Relaxed point defects in MgHgTe2 (I-42d)

Each is one defect in a periodic cell, named by the atoms that it adds and removes. Nearby atoms may have rearranged, and its site needn't be the most stable one. Unless it was free, the lattice is the bulk crystal's, which may come from another functional.

One interstitial H atom (HHg12Mg12Te24, charge +1), loosely relaxed in HSE06:
49
Lattice="3.2318 -9.6953 -6.5142 3.2318 9.6953 -6.5142 9.6953 -3.2318 6.5142" pbc="T T T"
Mg 6.445 -3.232 -9.837
Mg 6.431 3.261 -9.681
Hg 10.091 -0.414 -9.334
Te 4.859 -4.787 -8.169
Te 4.809 1.647 -8.153
Te 7.99 -1.677 -8.095
Hg 6.696 -6.298 -6.671
Mg 3.236 -3.238 -6.524
Mg 9.67 -3.242 -6.502
Hg 6.42 0.092 -6.453
Mg 9.675 3.242 -6.513
Hg 6.366 6.41 -6.53
Hg 12.985 -0.009 -6.436
H 3.651 -7.018 -5.954
Te 4.731 -7.941 -5.062
Te 14.549 -4.834 -4.884
Te 4.793 -1.61 -4.901
Te 11.255 -1.614 -4.898
Te 8.137 1.631 -4.875
Te 4.787 4.808 -4.877
Te 8.131 -4.812 -4.816
Mg 9.735 -6.481 -3.288
Mg 3.216 0.001 -3.284
Mg 9.693 -0.009 -3.26
Hg 12.881 3.231 -3.257
Hg 6.427 -3.162 -3.229
Hg 12.866 -3.242 -3.249
Hg 6.504 3.254 -3.243
Te 11.275 -11.359 -1.651
Te 1.614 -1.585 -1.662
Te 4.883 1.545 -1.667
Te 8.133 -8.009 -1.583
Te 4.85 -4.868 -1.615
Te 11.294 -4.908 -1.617
Te 8.086 -1.568 -1.618
Te 11.288 1.578 -1.635
Te 8.077 4.924 -1.628
Mg 12.857 6.371 -0.077
Hg 9.696 -3.231 0.008
Mg 6.501 0.029 0.006
Mg 12.901 0.002 -0.02
Hg 9.688 3.246 -0.014
Te 8.034 -4.853 1.61
Te 4.872 -1.637 1.559
Te 11.348 -1.614 1.619
Te 8.075 1.608 1.633
Te 11.373 -8.058 1.666
Mg 6.456 -3.241 3.208
Hg 9.709 -0.031 3.275

One interstitial H atom (HHg12Mg12Te24, atomic moments summing to 0.5 μB), relaxed in HSE06:
49
Lattice="3.2318 -9.6953 -6.5142 3.2318 9.6953 -6.5142 9.6953 -3.2318 6.5142" pbc="T T T"
Mg 6.476 -3.223 -9.792
Mg 6.379 3.258 -9.676
Te 4.878 -4.8 -8.17
Te 8.065 -1.695 -8.126
Te 4.849 1.602 -8.087
Hg 6.718 -6.323 -6.636
Mg 3.263 -3.27 -6.492
Mg 9.706 -3.234 -6.512
Hg 6.5 -0.062 -6.472
Mg 3.232 3.211 -6.502
Mg 9.731 3.202 -6.504
Hg 6.494 6.43 -6.486
H 3.624 -6.741 -6.112
Te 4.598 -7.806 -5.155
Te 14.565 -4.849 -4.867
Te 4.8 -1.637 -4.853
Te 11.282 -1.625 -4.882
Te 8.136 1.6 -4.88
Te 4.809 4.826 -4.88
Te 8.176 -4.82 -4.809
Hg 6.371 -9.615 -3.327
Mg 9.707 -0.016 -3.254
Hg 6.487 3.226 -3.264
Mg 9.641 6.454 -3.28
Mg 9.722 -6.503 -3.215
Hg 6.438 -3.225 -3.203
Hg 12.904 -3.232 -3.225
Mg 3.208 -0.024 -3.243
Hg 12.882 3.247 -3.242
Te 11.25 -11.379 -1.649
Te 8.098 -8.05 -1.607
Te 4.86 -4.929 -1.608
Te 11.336 -4.921 -1.596
Te 1.627 -1.619 -1.611
Te 8.121 -1.611 -1.619
Te 4.901 1.516 -1.647
Te 11.309 1.556 -1.61
Te 8.081 4.866 -1.612
Mg 12.854 6.384 -0.069
Hg 9.713 -9.679 0.031
Hg 9.721 -3.27 0.036
Mg 6.508 -0.053 0.013
Hg 9.696 3.208 0.024
Te 8.018 -4.843 1.645
Te 4.888 -1.625 1.604
Te 8.05 1.59 1.647
Te 11.335 -8.047 1.676
Te 11.352 -1.625 1.651
Hg 9.688 -0.028 3.3

One interstitial H atom (HHg12Mg12Te24, charge -1), relaxed in HSE06:
49
Lattice="3.2318 -9.6953 -6.5142 3.2318 9.6953 -6.5142 9.6953 -3.2318 6.5142" pbc="T T T"
Mg 6.753 -2.731 -10.287
Te 4.994 -4.581 -8.371
Te 4.83 1.661 -8.189
Te 8.114 -1.588 -8.127
Hg 6.37 -6.284 -6.647
Mg 3.289 -3.258 -6.613
Mg 9.691 -3.206 -6.527
Hg 6.444 0.003 -6.524
Hg 6.465 6.416 -6.541
Mg 3.54 9.244 -6.087
Te 4.775 4.782 -4.984
Te 4.856 -7.965 -4.919
Te 8.136 -4.839 -4.917
Te 14.196 -4.824 -4.929
Te 4.802 -1.635 -4.916
Te 11.213 -1.535 -4.916
Te 8.079 1.655 -4.904
H 4.411 8.108 -4.925
Mg 9.696 -6.466 -3.287
Mg 3.232 -6.441 -3.288
Hg 6.483 -3.235 -3.274
Mg 3.237 0.019 -3.319
Mg 9.636 0.042 -3.278
Hg 6.38 3.245 -3.27
Hg 6.457 -9.559 -3.233
Hg 12.744 -3.153 -3.2
Te 4.895 -4.924 -1.654
Te 1.678 -1.617 -1.72
Te 11.259 1.597 -1.656
Te 8.024 4.91 -1.681
Te 8.185 -8.05 -1.58
Te 11.235 -4.885 -1.581
Te 8.056 -1.556 -1.629
Te 4.799 1.585 -1.623
Te 11.522 -11.525 -1.478
Mg 12.868 -0.03 -0.069
Hg 9.845 -9.817 -0.05
Mg 6.496 -6.494 -0.017
Mg 6.37 -0.048 0.005
Hg 9.478 3.128 -0.033
Hg 9.642 -3.212 0.07
Te 11.379 -8.056 1.582
Te 11.32 -1.582 1.633
Te 7.973 -4.835 1.658
Te 4.833 -1.634 1.673
Te 7.971 1.487 1.675
Hg 9.688 -6.456 3.222
Mg 6.502 -3.144 3.328
Hg 9.722 0.014 3.466
